Relaxed surfaces of Mn2B5 (P63/mmc)

Miller indices refer to the conventional cell with roughly a = 2.8 Å, c = 15.4 Å. A slab's termination, or an adsorbate's site, needn't be the most stable one. Unless it was free, the lattice is the bulk crystal's, which may come from another functional.

A (10-10) slab (50 B and 20 Mn atoms), relaxed in PBEsol:
70
Lattice="2.774 0 0 0 15.4282 0 0 0 24.6903" pbc="T T F"
B 1.387 3.857 7.205
B 1.387 10.713 7.204
B 1.387 12.429 7.204
Mn 1.387 1.697 7.307
Mn 1.387 6.017 7.307
B 1.387 8.143 7.318
B 1.387 15 7.318
B 0 0.329 7.847
B 0 7.385 7.847
B 0 11.571 7.784
B 0 3.022 7.893
B 0 4.692 7.893
Mn 0 9.471 8
Mn 0 13.671 8
Mn 0 1.712 9.542
B 0 3.857 9.521
Mn 0 6.002 9.542
B 0 8.069 9.534
B 0 15.074 9.534
B 0 10.745 9.576
B 0 12.398 9.576
B 1.387 0.367 10.34
B 1.387 3.029 10.335
B 1.387 4.685 10.335
B 1.387 7.348 10.34
B 1.387 11.571 10.341
Mn 1.387 9.419 10.355
Mn 1.387 13.723 10.355
Mn 1.387 1.708 11.947
B 1.387 3.857 11.934
Mn 1.387 6.006 11.947
B 1.387 8.08 11.943
B 1.387 15.062 11.943
B 1.387 10.743 11.951
B 1.387 12.399 11.951
B 0 0.366 12.747
B 0 3.029 12.739
B 0 4.685 12.739
B 0 7.348 12.747
Mn 0 9.422 12.743
Mn 0 13.72 12.743
B 0 11.571 12.756
Mn 0 1.705 14.335
B 0 3.857 14.35
Mn 0 6.009 14.335
B 0 8.081 14.35
B 0 10.743 14.355
B 0 12.399 14.355
B 0 15.062 14.35
B 1.387 3.03 15.114
B 1.387 4.684 15.114
Mn 1.387 9.426 15.149
Mn 1.387 13.716 15.149
B 1.387 0.355 15.156
B 1.387 7.359 15.156
B 1.387 11.571 15.169
Mn 1.387 1.757 16.691
Mn 1.387 5.957 16.691
B 1.387 8.043 16.843
B 1.387 10.736 16.797
B 1.387 12.406 16.797
B 1.387 15.099 16.843
B 1.387 3.857 16.906
B 0 0.429 17.373
B 0 7.286 17.373
Mn 0 9.412 17.383
Mn 0 13.731 17.383
B 0 2.999 17.487
B 0 4.715 17.487
B 0 11.571 17.485

A (10-11) slab (50 B and 20 Mn atoms), relaxed in PBEsol:
70
Lattice="2.774 0 0 1.387 15.6141 0 0 0 26.0089" pbc="T T F"
B 1.386 10.405 7.198
B 1.386 12.108 7.453
Mn 2.773 9.063 7.844
B 2.773 11.194 7.885
B 1.386 14.649 7.939
B 1.386 7.446 8.154
Mn 2.773 1.148 8.253
B 2.773 3.312 8.446
Mn 2.773 13.24 8.416
B 2.773 15.323 8.572
Mn 2.773 5.445 8.818
B 1.386 2.388 9.015
B 2.773 7.49 9.166
B 1.386 4.04 9.26
B 2.773 10.114 9.529
B 1.386 6.62 9.792
B 2.773 11.747 9.786
Mn 1.386 8.705 10.129
B 2.773 14.399 10.141
B 1.386 10.824 10.429
Mn 1.386 0.833 10.455
B 1.386 2.961 10.759
Mn 1.386 12.94 10.757
B 1.386 14.99 11.05
Mn 1.386 5.07 11.134
B 2.773 2.011 11.439
B 1.386 7.127 11.48
B 2.773 3.647 11.697
B 1.386 9.763 11.901
B 2.773 6.273 12.14
B 1.386 11.399 12.146
Mn 2.773 8.334 12.475
B 1.386 14.025 12.531
Mn 2.773 0.461 12.839
B 2.773 10.459 12.821
B 2.773 2.581 13.148
Mn 2.773 12.579 13.129
B 2.773 14.629 13.438
Mn 2.773 4.706 13.493
B 1.386 1.641 13.822
B 2.773 6.767 13.828
B 1.386 3.277 14.067
B 2.773 9.393 14.271
B 1.386 5.912 14.488
B 2.773 11.029 14.529
Mn 1.386 7.97 14.835
B 2.773 13.664 14.919
Mn 1.386 0.1 15.211
B 1.386 10.079 15.209
B 1.386 2.216 15.54
Mn 1.386 12.207 15.513
Mn 1.386 4.335 15.839
B 1.386 14.255 15.827
B 2.773 1.293 16.182
B 1.386 6.42 16.177
B 2.773 2.926 16.439
B 1.386 9 16.708
B 2.773 5.549 16.802
B 1.386 10.652 16.954
Mn 2.773 7.595 17.15
B 1.386 13.331 17.396
B 2.773 9.728 17.523
Mn 1.386 15.414 17.552
Mn 2.773 11.892 17.716
B 1.386 5.594 17.814
B 2.773 14.005 18.029
B 2.773 1.845 18.084
Mn 2.773 3.977 18.124
B 1.386 0.932 18.515
B 1.386 2.634 18.77

A (20-21) slab (90 B and 36 Mn atoms), relaxed in PBEsol with the first 50 atoms held:
126
Lattice="2.774 0 0 1.387 30.9497 0 0 0 25.5858" pbc="T T F"
B 1.387 19.744 10.726
B 2.774 30.146 10.733
Mn 1.387 1.27 10.894
B 1.387 22.393 10.932
B 1.387 3.41 11.061
Mn 1.387 24.467 11.094
Mn 1.387 5.551 11.227
B 1.387 26.607 11.26
B 1.387 7.625 11.389
Mn 1.387 28.747 11.427
B 1.387 10.273 11.595
B 1.387 30.821 11.589
B 1.387 11.929 11.724
B 2.774 2.52 11.795
B 2.774 4.176 11.924
B 1.387 14.578 11.93
B 2.774 6.825 12.13
Mn 1.387 16.652 12.092
Mn 2.774 8.899 12.291
B 1.387 18.792 12.258
Mn 1.387 20.932 12.425
B 2.774 11.039 12.458
Mn 2.774 13.179 12.625
B 1.387 23.006 12.586
B 2.774 15.253 12.786
B 1.387 25.655 12.793
B 1.387 27.311 12.922
B 2.774 17.902 12.992
B 2.774 19.558 13.121
B 1.387 29.959 13.128
Mn 2.774 1.084 13.289
B 2.774 22.206 13.327
B 2.774 3.224 13.456
Mn 2.774 24.28 13.489
Mn 2.774 5.364 13.623
B 2.774 26.421 13.656
B 2.774 7.438 13.784
Mn 2.774 28.561 13.822
B 2.774 10.086 13.99
B 2.774 30.635 13.984
B 2.774 11.743 14.119
B 1.387 2.333 14.19
B 1.387 3.99 14.319
B 2.774 14.391 14.325
B 1.387 6.638 14.525
Mn 2.774 16.465 14.487
Mn 1.387 8.712 14.686
B 2.774 18.605 14.654
Mn 2.774 20.746 14.82
B 1.387 10.852 14.853
B 1.387 14.857 7.349
Mn 1.387 17.03 7.5
B 1.387 19.167 7.537
Mn 1.387 21.309 7.805
Mn 2.774 13.571 7.947
B 2.774 15.599 7.897
B 1.387 23.417 7.976
B 1.387 25.995 8.063
B 2.774 18.286 8.172
B 1.387 27.703 8.195
B 2.774 19.949 8.296
B 2.774 22.626 8.455
B 1.387 30.264 8.514
Mn 2.774 1.43 8.671
B 2.774 3.586 8.739
B 2.774 26.805 8.709
Mn 2.774 24.694 8.757
Mn 2.774 5.721 9.006
B 1.387 0.023 9.106
Mn 2.774 28.883 9.081
B 2.774 7.835 9.167
B 2.774 10.416 9.254
B 2.774 12.068 9.283
B 1.387 2.701 9.365
B 1.387 4.363 9.494
B 2.774 14.772 9.522
B 1.387 7.046 9.652
Mn 2.774 16.845 9.705
Mn 1.387 9.098 9.948
B 2.774 18.988 9.855
B 1.387 11.211 9.975
Mn 2.774 21.121 10.035
Mn 1.387 13.342 10.223
B 2.774 23.178 10.183
B 1.387 15.423 10.39
B 2.774 25.844 10.426
B 1.387 18.096 10.598
B 2.774 27.489 10.553
Mn 1.387 12.991 15.014
B 2.774 22.819 14.98
B 1.387 15.05 15.188
B 2.774 25.48 15.19
B 2.774 27.133 15.308
B 1.387 17.725 15.362
B 1.387 19.37 15.494
Mn 1.387 0.942 15.649
B 2.774 29.802 15.615
B 1.387 22.039 15.735
Mn 1.387 24.095 15.877
B 1.387 3.027 16.013
Mn 1.387 5.143 15.977
B 1.387 26.26 16.067
Mn 1.387 28.399 16.113
B 1.387 30.512 16.223
B 1.387 7.21 16.26
B 1.387 9.895 16.421
B 2.774 2.129 16.531
B 1.387 11.558 16.548
B 2.774 3.831 16.664
B 2.774 6.423 16.741
B 1.387 14.233 16.815
Mn 1.387 16.324 16.828
Mn 2.774 8.532 16.907
B 2.774 10.674 17.172
Mn 2.774 12.828 17.243
B 1.387 18.404 17.199
Mn 1.387 20.523 17.165
B 2.774 14.947 17.4
B 1.387 22.618 17.453
B 2.774 17.506 17.714
B 1.387 25.365 17.686
B 1.387 27.042 17.694
B 2.774 19.209 17.849
B 2.774 21.826 17.912
Mn 2.774 23.931 18.091
B 2.774 26.101 18.228

A (21-30) slab (120 B and 48 Mn atoms), relaxed in PBEsol:
168
Lattice="7.3394 0 0 0 15.4282 0 0 0 24.8735" pbc="T T F"
B 7.209 0.368 7.449
B 7.209 7.347 7.449
Mn 7.119 9.447 7.425
B 7.209 11.571 7.41
Mn 7.119 13.695 7.425
B 6.282 1.724 7.561
B 6.282 5.99 7.561
Mn 3.869 1.704 7.848
B 3.822 3.857 7.769
Mn 3.869 6.01 7.848
B 3.83 10.724 7.836
B 3.83 12.418 7.836
B 5.435 0.282 7.931
B 5.435 7.432 7.931
B 3.865 8.076 7.927
B 5.401 11.571 7.903
B 3.865 15.066 7.927
B 5.376 3.03 8.015
B 5.376 4.684 8.015
Mn 5.333 9.476 8.251
Mn 5.333 13.666 8.251
B 0.996 8.111 8.535
B 0.976 10.72 8.539
B 0.976 12.423 8.539
B 0.996 15.032 8.535
Mn 0.97 1.714 8.653
B 1.079 3.857 8.667
Mn 0.97 6 8.653
B 2.58 0.347 8.808
B 2.622 3.005 8.803
B 2.622 4.709 8.803
B 2.58 7.367 8.808
B 2.584 11.571 8.769
Mn 2.633 9.448 8.933
Mn 2.633 13.694 8.933
B 5.79 3.857 9.548
Mn 5.807 1.711 9.631
Mn 5.807 6.003 9.631
B 5.771 8.057 9.646
B 5.771 15.085 9.646
B 5.788 10.754 9.7
B 5.788 12.389 9.7
B 0.041 0.346 9.889
B 0.021 3.032 9.862
B 0.021 4.683 9.862
B 0.041 7.368 9.889
Mn 0.007 9.436 9.914
B 0.035 11.571 9.88
Mn 0.007 13.706 9.914
Mn 3.13 1.711 10.416
B 3.124 3.857 10.389
Mn 3.13 6.003 10.416
B 3.117 8.071 10.41
B 3.122 10.743 10.448
B 3.122 12.399 10.448
B 3.117 15.071 10.41
B 4.7 3.031 10.749
B 4.7 4.683 10.749
B 4.683 0.371 10.789
B 4.683 7.343 10.789
Mn 4.685 9.417 10.818
B 4.678 11.571 10.804
Mn 4.685 13.725 10.818
Mn 0.542 1.701 11.371
B 0.546 3.857 11.362
Mn 0.542 6.013 11.371
B 0.543 8.089 11.394
B 0.539 10.744 11.407
B 0.539 12.399 11.407
B 0.543 15.053 11.394
B 2.113 0.367 11.669
B 2.11 3.028 11.652
B 2.11 4.686 11.652
B 2.113 7.347 11.669
Mn 2.103 9.425 11.685
B 2.1 11.571 11.692
Mn 2.103 13.718 11.685
Mn 5.238 1.712 12.282
B 5.238 3.857 12.263
Mn 5.238 6.002 12.282
B 5.237 8.079 12.294
B 5.234 10.744 12.314
B 5.234 12.398 12.314
B 5.237 15.063 12.294
B 6.82 0.365 12.58
B 6.824 3.03 12.559
B 6.824 4.684 12.559
B 6.82 7.349 12.58
Mn 6.82 9.426 12.592
B 6.819 11.571 12.611
Mn 6.82 13.716 12.592
Mn 2.615 1.71 13.189
B 2.618 3.857 13.181
Mn 2.615 6.004 13.189
B 2.605 8.081 13.204
B 2.608 10.743 13.221
B 2.608 12.4 13.221
B 2.605 15.061 13.204
B 4.175 0.375 13.479
B 4.18 3.029 13.466
B 4.18 4.685 13.466
B 4.175 7.339 13.479
Mn 4.177 9.415 13.503
B 4.172 11.571 13.512
Mn 4.177 13.727 13.503
Mn 0.033 1.703 14.056
B 0.04 3.857 14.069
Mn 0.033 6.011 14.056
B 0.035 8.085 14.084
B 0.018 10.745 14.125
B 0.018 12.397 14.125
B 0.035 15.057 14.084
B 1.596 3.029 14.426
B 1.596 4.685 14.426
B 1.601 0.357 14.464
B 1.601 7.357 14.464
Mn 1.588 9.425 14.458
B 1.594 11.571 14.484
Mn 1.588 13.717 14.458
Mn 4.711 1.722 14.96
B 4.684 3.857 14.993
Mn 4.711 5.992 14.96
B 4.677 8.06 14.984
B 4.697 10.746 15.012
B 4.697 12.397 15.012
B 4.677 15.083 14.984
B 6.287 0.343 15.228
B 6.27 3.039 15.173
B 6.27 4.675 15.173
B 6.287 7.371 15.228
Mn 6.251 9.426 15.243
Mn 6.251 13.717 15.243
B 6.267 11.571 15.325
Mn 2.085 1.734 15.94
Mn 2.085 5.98 15.94
B 2.134 3.857 16.105
B 2.138 8.062 16.066
B 2.096 10.719 16.07
B 2.096 12.423 16.07
B 2.138 15.081 16.066
Mn 3.748 9.428 16.22
B 3.639 11.571 16.206
Mn 3.748 13.714 16.22
B 3.722 0.397 16.339
B 3.742 3.006 16.334
B 3.742 4.708 16.334
B 3.722 7.318 16.339
Mn 6.724 1.762 16.623
Mn 6.724 5.952 16.623
B 0.853 0.362 16.946
B 0.853 7.352 16.946
B 6.622 7.996 16.942
B 6.682 10.744 16.859
B 6.682 12.398 16.859
B 6.622 15.146 16.942
B 0.889 3.01 17.037
B 6.657 3.857 16.97
B 0.889 4.704 17.037
Mn 0.849 9.418 17.025
Mn 0.849 13.724 17.025
B 0.896 11.571 17.104
B 5.776 9.438 17.312
B 5.776 13.705 17.312
Mn 4.939 1.733 17.448
Mn 4.939 5.981 17.448
B 4.849 8.082 17.424
B 4.849 15.061 17.424
B 4.849 3.857 17.464
